Relaxed surfaces of BiIn3Sb4Al2 (R3m)

Miller indices refer to the conventional cell with roughly a = 4.5 Å, c = 55.6 Å. A slab's termination, or an adsorbate's site, needn't be the most stable one. Unless it was free, the lattice is the bulk crystal's, which may come from another functional.

A (11-20) slab (10 Al, 5 Bi, 15 In and 20 Sb atoms), relaxed in r2SCAN+rVV10:
50
Lattice="7.8511 0 0 2.617 18.5082 0 0 0 23.5257" pbc="T T F"
Sb 5.13 3.811 6.832
Sb 2.511 7.69 6.867
Sb 5.131 14.917 6.879
Bi 10.415 18.418 6.969
Sb 7.823 11.068 7.172
In 7.554 2.698 7.703
In 4.921 6.492 7.66
In 7.541 13.797 7.756
Al 4.964 17.393 7.799
Al 2.346 10.112 7.9
In 4.072 3.002 9.347
In 1.44 6.832 9.365
In 4.064 14.08 9.387
Al 9.345 17.745 9.427
Bi 4.088 0.086 9.513
Sb 1.436 4.001 9.462
Sb 6.626 7.734 9.489
Al 6.663 10.404 9.498
Sb 9.287 15.079 9.505
Sb 4.071 11.24 9.577
Bi 0.117 0.089 11.763
In 7.985 3.01 11.763
Sb 5.299 3.89 11.763
In 5.318 6.713 11.763
Sb 2.683 7.737 11.763
Al 2.709 10.416 11.763
Sb 7.94 11.188 11.763
In 7.957 14.034 11.763
Sb 5.315 15.031 11.763
Al 5.362 17.71 11.763
Sb 4.071 11.24 13.949
Bi 4.088 0.086 14.013
Sb 6.626 7.734 14.037
Al 6.663 10.404 14.028
Sb 9.287 15.079 14.021
Sb 1.436 4.001 14.063
In 4.064 14.08 14.138
Al 9.345 17.745 14.098
In 4.072 3.002 14.178
In 1.44 6.832 14.161
Al 2.346 10.112 15.626
Al 4.964 17.393 15.726
In 7.554 2.698 15.823
In 7.541 13.797 15.77
In 4.921 6.492 15.866
Sb 7.823 11.068 16.354
Sb 5.131 14.917 16.647
Bi 10.415 18.418 16.557
Sb 5.13 3.811 16.694
Sb 2.511 7.69 16.659

A (0 1 -1 20) slab (10 Al, 5 Bi, 15 In and 20 Sb atoms), relaxed in r2SCAN+rVV10 with the first 10 atoms held:
50
Lattice="4.5328 0 0 0 32.0537 0 0 0 23.7631" pbc="T T F"
Sb 0 12.843 11.797
In 2.266 17.681 11.839
Al 2.266 24.066 11.803
Bi 0 25.641 11.763
Sb 0 0.105 11.915
In 2.266 4.934 11.945
Al 2.266 11.318 11.906
Sb 0 19.325 11.898
In 2.266 30.519 11.863
Sb 0 6.576 12
Bi 0 0.164 7.001
Sb 0 6.866 7.026
Sb 0 26.075 7.034
Sb 0 13.307 7.129
Sb 0 19.154 7.195
In 2.266 24.651 7.832
In 2.266 5.465 7.853
In 2.266 11.881 7.914
Al 2.266 30.924 7.86
Al 2.266 17.972 8.018
In 0 1.631 9.525
In 0 20.828 9.488
Al 0 27.212 9.458
Bi 2.266 28.788 9.535
Sb 2.266 3.313 9.634
In 0 8.096 9.591
Al 0 14.405 9.577
Sb 2.266 15.891 9.643
Sb 2.266 22.507 9.612
Sb 2.266 9.771 9.731
Sb 2.266 9.65 14.013
Bi 2.266 22.363 13.974
Al 0 20.78 14.145
Sb 2.266 28.857 14.148
Al 0 8.159 14.16
In 0 14.398 14.207
Sb 2.266 16.081 14.175
In 0 1.63 14.338
Sb 2.266 3.317 14.278
In 0 27.187 14.262
Al 2.266 5.513 15.73
Al 2.266 18.178 15.761
In 2.266 11.718 15.903
In 2.266 24.488 15.905
In 2.266 30.955 15.984
Sb 0 6.767 16.445
Bi 0 19.494 16.588
Sb 0 13.102 16.749
Sb 0 0.287 16.843
Sb 0 25.869 16.782

A (11-23) slab (10 Al, 5 Bi, 15 In and 20 Sb atoms), relaxed in r2SCAN+rVV10 with the first 18 atoms held:
50
Lattice="7.8511 0 0 -1.3085 18.6465 0 0 0 25.3558" pbc="T T F"
In 3.926 13.59 10.826
Sb 1.309 14.58 10.947
Al 1.309 17.22 11.27
Bi 6.543 18.091 11.377
In 0 2.321 11.729
Sb 5.234 3.303 11.849
In 5.234 6.095 12.191
Sb 2.617 7.08 12.312
Al 2.617 9.722 12.636
Sb 0 10.508 12.732
In 0 13.315 13.075
Sb 5.234 14.305 13.197
Al 5.234 16.945 13.52
Bi 2.617 17.815 13.627
In 3.926 2.046 13.979
Sb 1.309 3.027 14.099
In 1.309 5.819 14.441
Sb 6.543 6.805 14.562
Sb 4.868 3.799 6.976
Sb 2.339 7.628 7.418
In 7.363 3.693 7.961
In 4.739 6.414 8.115
Sb -0.149 10.914 8.122
Sb 4.972 14.692 8.386
Al 2.22 9.92 8.746
Bi 2.395 18.133 8.843
In -0.442 13.534 9.071
In 4.178 2.276 9.415
Al 4.804 17.059 9.532
Sb 1.576 3.604 9.713
In 1.393 6.476 9.857
Sb 6.548 7.325 10.024
Al 6.592 9.99 10.384
Sb 3.974 10.76 10.548
Al 6.573 9.45 14.874
Sb 3.975 10.277 14.894
In 3.949 13.075 15.441
Sb 1.34 14.125 15.44
In 7.349 1.598 15.774
Al 1.547 16.761 15.929
Bi -1.173 17.429 15.855
In 4.774 5.237 16.157
Al 2.206 8.947 16.379
Sb 4.848 2.401 16.688
Sb 2.348 6.407 17.028
In -0.438 12.647 17.005
Sb -0.13 9.862 17.251
Al 4.725 16.213 17.38
Sb 4.999 13.643 18.014
Bi 2.746 17.842 18.071

A (11-23) slab (10 Al, 5 Bi, 15 In and 20 Sb atoms), relaxed in r2SCAN+rVV10 with the first 18 atoms held:
50
Lattice="7.8511 0 0 -1.3085 18.6465 0 0 0 25.3558" pbc="T T F"
In 3.926 13.59 10.826
Sb 1.309 14.58 10.947
Al 1.309 17.22 11.27
Bi 6.543 18.091 11.377
In 0 2.321 11.729
Sb 5.234 3.303 11.849
In 5.234 6.095 12.191
Sb 2.617 7.08 12.312
Al 2.617 9.722 12.636
Sb 0 10.508 12.732
In 0 13.315 13.075
Sb 5.234 14.305 13.197
Al 5.234 16.945 13.52
Bi 2.617 17.815 13.627
In 3.926 2.046 13.979
Sb 1.309 3.027 14.099
In 1.309 5.819 14.441
Sb 6.543 6.805 14.562
Sb 4.867 3.796 6.965
In -0.232 3.979 7.448
Sb 2.306 7.592 7.472
In 4.709 6.357 8.124
Sb -0.16 10.914 8.139
Sb 4.965 14.706 8.397
Al 2.195 9.888 8.772
Bi 2.393 18.195 8.883
In -0.456 13.532 9.077
In 4.168 2.376 9.383
Al 4.776 17.072 9.548
Sb 1.484 3.517 9.626
In 1.377 6.362 9.883
Sb 6.546 7.301 10.017
Al 6.58 9.96 10.385
Sb 3.969 10.758 10.553
Al 6.574 9.456 14.882
Sb 3.972 10.276 14.904
In 3.955 13.077 15.433
Sb 1.339 14.119 15.454
In 7.378 1.662 15.801
Bi -1.18 17.481 15.849
Al 1.521 16.76 15.9
In 4.764 5.288 16.172
Al 2.212 8.951 16.398
Sb 4.864 2.444 16.68
In -0.434 12.646 17.023
Sb 2.332 6.403 17.05
Sb -0.134 9.86 17.267
Al 4.769 16.217 17.368
Sb 4.996 13.651 18.018
Bi 2.765 17.872 18.033
